Relaxed crystal structures

CsZnSb (P-6m2), relaxed in r2SCAN+rVV10:
{"group": "P-6m2", "cell": {"a": 4.536, "c": 5.984}, "sites": [["Cs", "1a", 0, 0, 0], ["Zn", "1d", "1/3", "2/3", 0.5], ["Sb", "1f", "2/3", "1/3", 0.5]]}

LiZnSb (F-43m), relaxed in r2SCAN+rVV10:
{"group": "F-43m", "cell": {"a": 6.314}, "sites": [["Zn", "4a", 0, 0, 0], ["Sb", "4c", 0.25, 0.25, 0.25], ["Li", "4b", 0.5, 0.5, 0.5]]}

LiZnSb (F-43m), relaxed in r2SCAN+rVV10:
{"group": "F-43m", "cell": {"a": 6.222}, "sites": [["Zn", "4a", 0, 0, 0], ["Sb", "4c", 0.25, 0.25, 0.25], ["Li", "4d", 0.75, 0.75, 0.75]]}

LiZnAs (F-43m), relaxed in r2SCAN+rVV10:
{"group": "F-43m", "cell": {"a": 5.882}, "sites": [["Zn", "4a", 0, 0, 0], ["As", "4c", 0.25, 0.25, 0.25], ["Li", "4b", 0.5, 0.5, 0.5]]}

Li2BeZnSb2 (P-4m2), relaxed in r2SCAN+rVV10:
{"group": "P-4m2", "cell": {"a": 4.268, "c": 6.073}, "sites": [["Zn", "1a", 0, 0, 0], ["Be", "1c", 0.5, 0.5, 0.5], ["Sb", "2g", 0, 0.5, 0.265], ["Li", "2g", 0, 0.5, 0.7461]]}

CaZnSi (F-43m), relaxed in r2SCAN:
{"group": "F-43m", "cell": {"a": 6.31}, "sites": [["Zn", "4a", 0, 0, 0], ["Si", "4c", 0.25, 0.25, 0.25], ["Ca", "4d", 0.75, 0.75, 0.75]]}

MgZnSi (F-43m), relaxed in r2SCAN:
{"group": "F-43m", "cell": {"a": 5.957}, "sites": [["Zn", "4a", 0, 0, 0], ["Si", "4c", 0.25, 0.25, 0.25], ["Mg", "4d", 0.75, 0.75, 0.75]]}

NaLiZn2Sb2 (P-4m2), relaxed in r2SCAN+rVV10:
{"group": "P-4m2", "cell": {"a": 4.498, "c": 6.359}, "sites": [["Li", "1a", 0, 0, 0], ["Na", "1c", 0.5, 0.5, 0.5], ["Zn", "2g", 0, 0.5, 0.2428], ["Sb", "1b", 0.5, 0.5, 0], ["Sb", "1d", 0, 0, 0.5]]}

CuZnAs (F-43m), relaxed in r2SCAN+rVV10:
{"group": "F-43m", "cell": {"a": 5.814}, "sites": [["Zn", "4a", 0, 0, 0], ["As", "4c", 0.25, 0.25, 0.25], ["Cu", "4b", 0.5, 0.5, 0.5]]}

Li2CdZnSb2 (P-4m2), relaxed in r2SCAN+rVV10:
{"group": "P-4m2", "cell": {"a": 4.5, "c": 6.52}, "sites": [["Zn", "1a", 0, 0, 0], ["Cd", "1c", 0.5, 0.5, 0.5], ["Sb", "2g", 0, 0.5, 0.2342], ["Li", "2g", 0, 0.5, 0.7688]]}
